Relaxed point defects in Y4C7 (P21/c)

Each is one defect in a periodic cell, named by the atoms that it adds and removes. Nearby atoms may have rearranged, and its site needn't be the most stable one. Unless it was free, the lattice is the bulk crystal's, which may come from another functional.

One interstitial C atom (C57Y32), relaxed in r2SCAN with the lattice free:
89
Lattice="5.8239 0.0197 6.3013 9.0629 0.0149 -6.2531 -0.9335 13.6877 -25.1193" pbc="T T T"
C 8.258 12.254 -27.901
Y 6.559 11.48 -26.105
C 6.51 13.697 -25.1
C 8.365 10.753 -24.615
Y 0.999 12.947 -23.479
Y 4.717 12.949 -23.46
Y 8.446 12.959 -23.45
Y 12.165 12.98 -23.445
C 3.328 11.028 -21.662
C 7.043 11.026 -21.652
C 10.769 11.028 -21.64
C 2.912 12.29 -21.625
C 6.634 12.288 -21.629
C 10.359 12.288 -21.617
C 7.549 9.823 -21.467
Y 1.234 11.473 -19.837
Y 4.956 11.505 -19.836
Y 8.663 11.501 -19.823
C 9.537 8.286 -18.463
C 2.517 9.558 -18.507
C 6.24 9.57 -18.506
C 9.949 9.551 -18.498
C 5.858 8.302 -18.444
C 3.045 10.753 -18.343
C 6.756 10.778 -18.33
C 10.447 10.755 -18.32
Y 0.407 9.095 -16.694
Y 4.136 9.09 -16.664
Y 11.58 9.108 -16.665
Y 7.868 9.184 -16.724
C 7.371 6.7 -16.123
C 4.053 6.856 -15.682
C 11.524 6.882 -15.661
C 5.444 11.004 -15.373
C 8.206 7.039 -15.221
C 2.21 9.808 -15.203
C 5.964 9.801 -15.198
C 9.689 9.858 -15.18
Y 2.273 7.618 -14.056
Y 13.485 7.636 -14.01
Y 5.927 7.655 -13.968
Y 9.91 7.768 -13.861
C 9.719 5.436 -12.899
C 6.04 5.452 -12.881
C 9.337 4.169 -12.838
C 4.187 8.3 -12.225
C 7.909 8.323 -12.18
C 4.611 9.561 -12.24
Y 11.491 5.99 -11.182
Y 0.587 6.069 -11.123
Y 4.241 6.106 -11.034
Y 7.916 6.122 -11.033
C 4.304 3.916 -9.887
C 8.028 3.916 -9.877
C 11.712 3.9 -9.863
C 8.534 2.713 -9.692
C 6.169 6.872 -9.395
Y 2.379 4.634 -8.427
Y 6.107 4.629 -8.396
Y 9.821 4.651 -8.377
Y 13.533 4.574 -8.318
C 3.469 2.97 -6.748
C 7.212 2.985 -6.729
C 10.954 3.004 -6.722
C 3.997 4.166 -6.584
C 4.429 5.421 -6.61
C 8.151 5.443 -6.564
C 7.727 4.182 -6.549
C 11.452 4.207 -6.544
C 9.067 0.042 -6.244
Y 5.28 2.25 -5.253
Y 9.018 2.259 -5.238
Y 12.737 2.257 -5.219
C 6.374 3.943 -3.591
C 3.602 1.434 -3.465
C 7.319 1.485 -3.443
C 11.042 1.47 -3.426
C 3.186 2.695 -3.428
C 6.894 2.74 -3.416
C 10.632 2.731 -3.402
Y 1.797 0.774 -1.63
Y 5.515 0.777 -1.612
Y 9.236 0.778 -1.597
Y 12.955 0.8 -1.592
C 5.582 2.965 -0.46
C 3.724 0.018 0.014
C 11.167 0.035 0.038
Y 7.382 2.239 1.047
C 5.704 1.456 2.839
